Relaxed point defects in Ba2AlBiO6 (Fm-3m)

Each is one defect in a periodic cell, named by the atoms that it adds and removes. Nearby atoms may have rearranged, and its site needn't be the most stable one. Unless it was free, the lattice is the bulk crystal's, which may come from another functional.

One O vacancy (Al8Ba16Bi8O47), relaxed in r2SCAN+rVV10:
79
Lattice="8.1004 0 -8.1004 -8.1004 -8.1004 0 0 8.1004 -8.1004" pbc="T T T"
O 0.154 0 -14.332
O 4.068 4.077 -14.243
Ba 6.077 6.058 -14.158
Ba 2.075 2.068 -14.133
O 0.017 -2.104 -12.16
O -2.061 0 -12.231
Bi 0.02 0 -12.166
O 0.017 2.104 -12.16
Al 0.005 4.05 -12.151
O 1.952 4.05 -12.151
Bi 4.073 4.05 -12.151
O 6.181 4.05 -12.151
O 4.068 6.143 -12.177
O 2.101 0 -12.119
Al 4.06 0 -12.136
O 4.068 1.958 -12.124
O -4.02 0 -10.328
O 0.017 -4.06 -10.204
O 4.051 0 -10.196
O 0.017 4.06 -10.204
Ba 2.075 6.033 -10.168
Ba -2.036 -2.012 -10.113
Ba 2.012 -2.024 -10.124
Ba -2.036 2.012 -10.113
Ba 2.012 2.024 -10.124
Ba 6.077 2.043 -10.143
O 4.068 4.024 -10.058
O -0.029 0 -10.05
O 0.154 -6.232 -8.1
O -2.061 -4.131 -8.1
Bi 0.02 -4.065 -8.1
O 2.101 -4.018 -8.1
Al 4.06 -4.036 -8.1
O -4.02 -2.228 -8.1
O 4.051 -2.095 -8.1
O -0.029 -1.949 -8.1
Bi -4.097 0 -8.1
O -1.995 0 -8.1
Al -0.04 0 -8.1
O 1.916 0 -8.1
Bi 4.003 0 -8.1
O 6.105 0 -8.1
Al 7.887 0 -8.1
O -0.029 1.949 -8.1
O 4.051 2.095 -8.1
O -4.02 2.228 -8.1
O 2.101 4.018 -8.1
Al 4.06 4.036 -8.1
O -2.061 4.131 -8.1
Bi 0.02 4.065 -8.1
O 0.154 6.232 -8.1
O -0.029 0 -6.151
Ba -2.023 -6.058 -6.058
O -4.033 -4.077 -6.143
Ba -2.036 -2.012 -6.088
Ba 2.012 -2.024 -6.076
Ba -2.036 2.012 -6.088
Ba 2.012 2.024 -6.076
O 0.017 -4.06 -5.997
Ba -6.025 -2.068 -6.033
O 4.051 0 -6.005
O 0.017 4.06 -5.997
O -4.02 0 -5.873
O -4.033 -6.143 -4.077
Al -8.096 -4.05 -4.05
O -6.149 -4.05 -4.05
Bi -4.027 -4.05 -4.05
O -1.919 -4.05 -4.05
O 2.101 0 -4.082
Al 4.06 0 -4.065
O 0.017 -2.104 -4.04
O -4.033 -1.958 -4.024
O -2.061 0 -3.97
Bi 0.02 0 -4.035
O 0.017 2.104 -4.04
Ba -6.025 -6.033 -2.068
O -4.033 -4.024 -1.958
Ba -2.023 -2.043 -2.043
O 0.154 0 -1.869
